Relaxed surfaces of Hf4CN3 (R-3m)

Miller indices refer to the conventional cell with roughly a = 3.2 Å, c = 32.6 Å. A slab's termination, or an adsorbate's site, needn't be the most stable one. Unless it was free, the lattice is the bulk crystal's, which may come from another functional.

A (10-14) slab (4 C, 16 Hf and 12 N atoms), relaxed in r2SCAN:
32
Lattice="3.1921 0 0 0 11.346 0 0 0 25.4521" pbc="T T F"
Hf 0 4.076 7.763
N 1.596 5.595 7.866
Hf 0 7.084 8.461
N 1.596 2.99 8.798
C 1.596 8.625 8.753
Hf 0 10.133 9.303
N 1.596 0.341 9.691
Hf 0 1.917 10.033
Hf 1.596 4.853 10.174
N 0 6.491 10.515
Hf 1.596 7.986 11.039
N 0 3.879 11.438
C 0 9.542 11.388
Hf 1.596 11.094 11.864
N 0 1.283 12.248
Hf 1.596 2.879 12.702
Hf 0 5.773 12.75
N 1.596 7.369 13.204
Hf 0 8.904 13.588
N 1.596 4.772 14.014
C 1.596 10.456 14.064
Hf 0 0.666 14.413
N 1.596 2.161 14.938
Hf 0 3.799 15.278
Hf 1.596 6.735 15.419
N 0 8.311 15.761
Hf 1.596 9.865 16.149
C 0 0.027 16.699
N 0 5.662 16.654
Hf 1.596 1.568 16.991
N 0 3.057 17.586
Hf 1.596 4.576 17.689

A (10-14) slab (4 C, 16 Hf and 12 N atoms), relaxed in r2SCAN with the first 14 atoms held:
32
Lattice="3.1921 0 0 0 11.346 0 0 0 25.0219" pbc="T T F"
Hf 0 3.814 10.539
Hf 1.596 6.633 10.545
N 0 8.234 10.969
Hf 1.596 9.801 11.406
C 0 0 11.849
N 0 5.673 11.849
Hf 1.596 1.545 12.293
N 0 3.112 12.729
Hf 1.596 4.713 13.154
Hf 0 7.532 13.16
N 1.596 9.132 13.584
Hf 0 10.699 14.02
C 1.596 0.898 14.464
N 1.596 6.571 14.464
N 0 1.672 7.69
Hf 1.596 2.83 7.958
Hf 0 5.813 8.12
N 1.596 7.344 8.232
Hf 0 8.809 8.875
N 1.596 4.784 9.241
C 1.596 10.35 9.184
Hf 0 0.562 9.515
N 1.596 2.221 10.09
Hf 0 2.481 14.867
N 1.596 4.019 15.405
Hf 0 5.695 15.734
Hf 1.596 8.464 15.907
N 0 10.156 16.2
Hf 1.596 0.312 16.555
N 0 7.424 16.737
C 0 1.868 17.127
Hf 1.596 3.338 17.41

A (10-17) slab (10 C, 40 Hf and 30 N atoms), relaxed in r2SCAN:
80
Lattice="3.1921 0 0 0 25.0403 0 0 0 26.8467" pbc="T T F"
N 0 14.04 7.836
N 0 4.988 8.399
N 1.596 17.514 8.408
Hf 1.596 3.414 8.63
C 0 8.179 8.625
Hf 0 15.932 8.569
Hf 0 19.123 8.645
C 1.596 20.719 8.609
Hf 1.596 6.569 8.657
Hf 1.596 9.795 8.832
Hf 1.596 13.143 8.833
Hf 0 22.325 8.84
N 0 11.386 8.896
N 1.596 24.003 8.879
Hf 0 0.509 9.07
N 0 2.705 9.938
N 1.596 15.22 9.935
Hf 0 4.805 10.815
N 1.596 6.462 10.782
Hf 1.596 17.34 10.815
N 0 18.985 10.768
Hf 0 8.06 10.97
C 1.596 9.672 10.997
Hf 1.596 20.571 10.973
C 0 22.178 11.002
Hf 0 11.291 11.145
N 0 0.344 11.236
N 1.596 12.892 11.22
Hf 1.596 23.776 11.2
Hf 1.596 2.024 11.377
Hf 0 14.55 11.408
N 1.596 4.132 12.279
N 0 16.653 12.263
Hf 1.596 6.237 13.088
Hf 0 18.764 13.092
N 0 7.895 13.209
N 1.596 20.415 13.213
Hf 1.596 9.506 13.294
Hf 0 22.009 13.305
C 0 11.096 13.423
C 1.596 23.616 13.423
Hf 0 0.183 13.542
N 1.596 1.776 13.634
Hf 1.596 12.686 13.552
N 0 14.296 13.638
Hf 0 3.428 13.754
Hf 1.596 15.955 13.759
N 0 5.539 14.583
N 1.596 18.06 14.568
Hf 0 7.641 15.439
Hf 1.596 20.168 15.47
N 1.596 9.3 15.627
N 0 21.848 15.61
Hf 1.596 23.456 15.647
Hf 0 10.901 15.701
C 0 0.013 15.845
C 1.596 12.52 15.85
Hf 1.596 1.621 15.873
Hf 0 14.132 15.877
Hf 1.596 4.852 16.032
Hf 0 17.387 16.032
N 0 3.207 16.079
N 1.596 15.73 16.065
N 1.596 6.971 16.912
N 0 19.487 16.908
Hf 0 21.683 17.776
Hf 1.596 9.049 18.013
N 0 10.806 17.951
Hf 1.596 12.397 18.014
N 1.596 23.229 17.968
Hf 0 24.907 18.007
C 1.596 1.472 18.238
Hf 0 3.069 18.201
C 0 14.013 18.222
Hf 1.596 15.623 18.19
Hf 1.596 18.777 18.217
Hf 0 6.26 18.278
N 1.596 4.678 18.438
N 0 17.203 18.447
N 0 8.151 19.011

A (1 0 -1 10) slab (5 C, 20 Hf and 15 N atoms), relaxed in r2SCAN:
40
Lattice="3.1921 0 0 0 14.1443 0 0 0 24.4498" pbc="T T F"
N 1.596 1.493 7.708
Hf 0 3.173 7.741
C 1.596 12.305 7.914
Hf 0 13.969 7.891
N 0 5.362 8.169
Hf 0 10.699 8.209
N 1.596 9.047 8.263
Hf 0 7.445 8.664
Hf 1.596 4.916 9.625
N 0 3.203 9.852
Hf 1.596 1.604 9.999
C 0 14.13 10.056
N 1.596 7.094 10.174
N 0 10.909 10.331
Hf 1.596 12.518 10.254
Hf 1.596 9.287 10.627
Hf 0 6.669 11.781
N 1.596 5.022 11.963
Hf 0 3.432 12.087
C 1.596 1.801 12.225
N 0 8.873 12.225
Hf 0 0.17 12.362
N 1.596 12.724 12.487
Hf 0 11.078 12.669
Hf 1.596 8.459 13.823
N 0 6.837 14.119
Hf 1.596 5.228 14.196
N 1.596 10.652 14.276
C 0 3.617 14.394
Hf 1.596 1.998 14.451
N 0 0.399 14.598
Hf 1.596 12.831 14.824
Hf 0 10.301 15.786
Hf 0 7.047 16.241
N 1.596 8.699 16.187
N 0 12.385 16.281
C 1.596 5.441 16.536
Hf 0 3.778 16.559
Hf 0 0.429 16.709
N 1.596 2.109 16.742
